Relaxed structures: VSn

In VSn, every V atom was replaced by Ti, Ta or W. Each began in the structure of VSn, and the atoms and the lattice relaxed within its symmetry.

VSn (P6/mmm), relaxed in TPSS (VASP):
{"group": "P6/mmm", "cell": {"a": 5.431, "c": 4.607}, "sites": [["Sn", "1a", 0, 0, 0], ["Sn", "2d", "1/3", "2/3", 0.5], ["V", "3f", 0, 0.5, 0]]}

TiSn (P6/mmm), spin-polarized, relaxed in r2SCAN (our DFT code):
{"group": "P6/mmm", "cell": {"a": 5.724, "c": 4.791}, "sites": [["Sn", "1a", 0, 0, 0], ["Sn", "2d", "1/3", "2/3", 0.5], ["Ti", "3f", 0, 0.5, 0]]}

TiSn (P6/mmm), spin-polarized, relaxed in PBEsol (our DFT code):
{"group": "P6/mmm", "cell": {"a": 5.649, "c": 4.742}, "sites": [["Sn", "1a", 0, 0, 0], ["Sn", "2d", "1/3", "2/3", 0.5], ["Ti", "3f", 0, 0.5, 0]]}

TiSn (P6/mmm), spin-polarized, relaxed in TPSS (VASP) (doubtful):
{"group": "P6/mmm", "cell": {"a": 5.691, "c": 4.77}, "sites": [["Sn", "1a", 0, 0, 0], ["Sn", "2d", "1/3", "2/3", 0.5], ["Ti", "3f", 0, 0.5, 0]]}

TaSn (P6/mmm), relaxed in r2SCAN (our DFT code):
{"group": "P6/mmm", "cell": {"a": 5.769, "c": 4.795}, "sites": [["Sn", "1a", 0, 0, 0], ["Sn", "2d", "1/3", "2/3", 0.5], ["Ta", "3f", 0, 0.5, 0]]}

TaSn (P6/mmm), relaxed in PBEsol (our DFT code):
{"group": "P6/mmm", "cell": {"a": 5.729, "c": 4.767}, "sites": [["Sn", "1a", 0, 0, 0], ["Sn", "2d", "1/3", "2/3", 0.5], ["Ta", "3f", 0, 0.5, 0]]}

TaSn (P6/mmm), relaxed in TPSS (VASP):
{"group": "P6/mmm", "cell": {"a": 5.766, "c": 4.795}, "sites": [["Sn", "1a", 0, 0, 0], ["Sn", "2d", "1/3", "2/3", 0.5], ["Ta", "3f", 0, 0.5, 0]]}

WSn (P6/mmm), relaxed in r2SCAN (our DFT code):
{"group": "P6/mmm", "cell": {"a": 5.588, "c": 4.72}, "sites": [["Sn", "1a", 0, 0, 0], ["Sn", "2d", "1/3", "2/3", 0.5], ["W", "3f", 0, 0.5, 0]]}

WSn (P6/mmm), relaxed in PBEsol (our DFT code):
{"group": "P6/mmm", "cell": {"a": 5.561, "c": 4.695}, "sites": [["Sn", "1a", 0, 0, 0], ["Sn", "2d", "1/3", "2/3", 0.5], ["W", "3f", 0, 0.5, 0]]}

WSn (P6/mmm), relaxed in TPSS (VASP):
{"group": "P6/mmm", "cell": {"a": 5.577, "c": 4.706}, "sites": [["Sn", "1a", 0, 0, 0], ["Sn", "2d", "1/3", "2/3", 0.5], ["W", "3f", 0, 0.5, 0]]}

WSn (P6/mmm), held on the lattice of VSn, relaxed in r2SCAN (our DFT code):
{"group": "P6/mmm", "cell": {"a": 5.436, "c": 4.622}, "sites": [["Sn", "1a", 0, 0, 0], ["Sn", "2d", "1/3", "2/3", 0.5], ["W", "3f", 0, 0.5, 0]]}

WSn (P6/mmm), held on the lattice of VSn, relaxed in PBEsol (our DFT code):
{"group": "P6/mmm", "cell": {"a": 5.396, "c": 4.583}, "sites": [["Sn", "1a", 0, 0, 0], ["Sn", "2d", "1/3", "2/3", 0.5], ["W", "3f", 0, 0.5, 0]]}

WSn (P6/mmm), held on the lattice of VSn, relaxed in TPSS (VASP):
{"group": "P6/mmm", "cell": {"a": 5.431, "c": 4.607}, "sites": [["Sn", "1a", 0, 0, 0], ["Sn", "2d", "1/3", "2/3", 0.5], ["W", "3f", 0, 0.5, 0]]}
